Relaxed crystal structures

Ba3Fe3TaSi2O14 (P321), relaxed in r2SCAN+U:
{"group": "P321", "cell": {"a": 8.58, "c": 5.248}, "sites": [["Ba", "3e", 0.4321, 0, 0], ["Fe", "3f", 0.7477, 0, 0.5], ["Ta", "1a", 0, 0, 0], ["Si", "2d", "1/3", "2/3", 0.5231], ["O", "2d", "1/3", "2/3", 0.2187], ["O", "6g", 0.101, 0.2158, 0.2233], ["O", "6g", 0.177, 0.7017, 0.6473]]}

KBa2FeGe2O8 (P-3m1), relaxed in r2SCAN+U:
{"group": "P-3m1", "cell": {"a": 5.712, "c": 7.424}, "sites": [["K", "1a", 0, 0, 0], ["Ba", "2d", "1/3", "2/3", 0.3173], ["Fe", "1b", 0, 0, 0.5], ["Ge", "2d", "1/3", "2/3", 0.7568], ["O", "2d", "1/3", "2/3", 0.9852], ["O", "6i", 0.1686, 0.8314, 0.6596]]}

CsFeO2 (I-42d), relaxed in r2SCAN+U:
{"group": "I-42d", "cell": {"a": 5.968, "c": 8.328}, "sites": [["Fe", "4a", 0, 0, 0], ["Cs", "4b", 0, 0, 0.5], ["O", "8d", 0.0717, 0.25, 0.125]]}

K2FeAlO4 (I-4), relaxed in r2SCAN+U:
{"group": "I-4", "cell": {"a": 5.58, "c": 7.76}, "sites": [["Fe", "2a", 0, 0, 0], ["Al", "2c", 0, 0.5, 0.25], ["K", "2b", 0, 0, 0.5], ["K", "2d", 0, 0.5, 0.75], ["O", "8g", 0.118, 0.2608, 0.1279]]}

K2FeGeO4 (I-4), relaxed in r2SCAN+U:
{"group": "I-4", "cell": {"a": 5.885, "c": 7.015}, "sites": [["Fe", "2a", 0, 0, 0], ["Ge", "2c", 0, 0.5, 0.25], ["K", "2b", 0, 0, 0.5], ["K", "2d", 0, 0.5, 0.75], ["O", "8g", 0.1277, 0.2866, 0.1094]]}

Rb2FeGeO4 (I-4), relaxed in r2SCAN+U:
{"group": "I-4", "cell": {"a": 6.01, "c": 7.3}, "sites": [["Fe", "2a", 0, 0, 0], ["Ge", "2c", 0, 0.5, 0.25], ["Rb", "2b", 0, 0, 0.5], ["Rb", "2d", 0, 0.5, 0.75], ["O", "8g", 0.1091, 0.2829, 0.1141]]}

Rb2FeTiO4 (I-4), relaxed in r2SCAN+U:
{"group": "I-4", "cell": {"a": 6.062, "c": 7.454}, "sites": [["Fe", "2a", 0, 0, 0], ["Ti", "2c", 0, 0.5, 0.25], ["Rb", "2b", 0, 0, 0.5], ["Rb", "2d", 0, 0.5, 0.75], ["O", "8g", 0.1114, 0.2778, 0.1115]]}

KFe(SeO3)2 (R-3), relaxed in r2SCAN+U:
{"group": "R-3", "cell": {"a": 5.466, "c": 17.874}, "sites": [["Fe", "3a", 0, 0, 0], ["K", "3b", 0, 0, 0.5], ["Se", "6c", 0, 0, 0.3074], ["O", "18f", 0.3453, 0.2052, 0.0681]]}

KFe(SeO3)2 (P-3m1), relaxed in r2SCAN+U:
{"group": "P-3m1", "cell": {"a": 5.506, "c": 6.87}, "sites": [["K", "1a", 0, 0, 0], ["Fe", "1b", 0, 0, 0.5], ["Se", "2d", "1/3", "2/3", 0.4348], ["O", "6i", 0.1727, 0.8273, 0.324]]}

NaFe(SeO3)2 (P-3m1), relaxed in r2SCAN:
{"group": "P-3m1", "cell": {"a": 5.471, "c": 6.124}, "sites": [["Na", "1a", 0, 0, 0], ["Fe", "1b", 0, 0, 0.5], ["Se", "2d", "1/3", "2/3", 0.4203], ["O", "6i", 0.1708, 0.8292, 0.2988]]}

K3Fe2Sc(SeO3)6 (P-31m), relaxed in r2SCAN:
{"group": "P-31m", "cell": {"a": 9.612, "c": 6.888}, "sites": [["K", "1a", 0, 0, 0], ["K", "2c", "1/3", "2/3", 0], ["Sc", "1b", 0, 0, 0.5], ["Fe", "2d", "1/3", "2/3", 0.5], ["Se", "6k", 0.3368, 0, 0.432], ["O", "6k", 0.1784, 0, 0.32], ["O", "12l", 0.4971, 0.1606, 0.3243]]}

KNaFeGeO4 (I-4), relaxed in r2SCAN+U:
{"group": "I-4", "cell": {"a": 5.605, "c": 7.01}, "sites": [["Fe", "2a", 0, 0, 0], ["Ge", "2c", 0, 0.5, 0.25], ["Na", "2b", 0, 0, 0.5], ["K", "2d", 0, 0.5, 0.75], ["O", "8g", 0.157, 0.295, 0.1056]]}

K2FeGeO4 (Pca21), relaxed in r2SCAN+U:
{"group": "Pca2_1", "cell": {"a": 11.167, "b": 5.581, "c": 16.017}, "sites": [["Fe", "4a", 0.0092, 0.0082, 0.189], ["Fe", "4a", 0.7398, 0.4587, 0.9371], ["Ge", "4a", 0.9925, 0.5022, 0.811], ["Ge", "4a", 0.2647, 0.0255, 0.0695], ["K", "4a", 0.0143, 0.5076, 0.061], ["K", "4a", 0.9856, -0.0135, 0.9404], ["K", "4a", 0.2647, 0.5461, 0.184], ["K", "4a", 0.7317, 0.9416, 0.8189], ["O", "4a", 0.1817, 0.065, 0.1617], ["O", "4a", 0.8386, 0.4823, 0.8367], ["O", "4a", 0.4019, 0.8876, 0.0959], ["O", "4a", 0.5795, 0.6008, 0.8954], ["O", "4a", 0.2985, 0.3026, 0.0233], ["O", "4a", 0.6897, 0.1698, 0.9999], ["O", "4a", 0.9653, 0.199, 0.2907], ["O", "4a", 0.0154, 0.3379, 0.7184]]}

K2FeGeO4 (C2221), relaxed in r2SCAN+U:
{"group": "C222_1", "cell": {"a": 8.073, "b": 7.486, "c": 8.352}, "sites": [["Fe", "4b", 0, 0.2203, 0.25], ["Ge", "4a", 0.2962, 0, 0], ["K", "4a", 0.7339, 0, 0], ["K", "4b", 0, 0.7727, 0.25], ["O", "8c", 0.1889, 0.0548, 0.176], ["O", "8c", 0.4255, 0.1852, 0.9557]]}
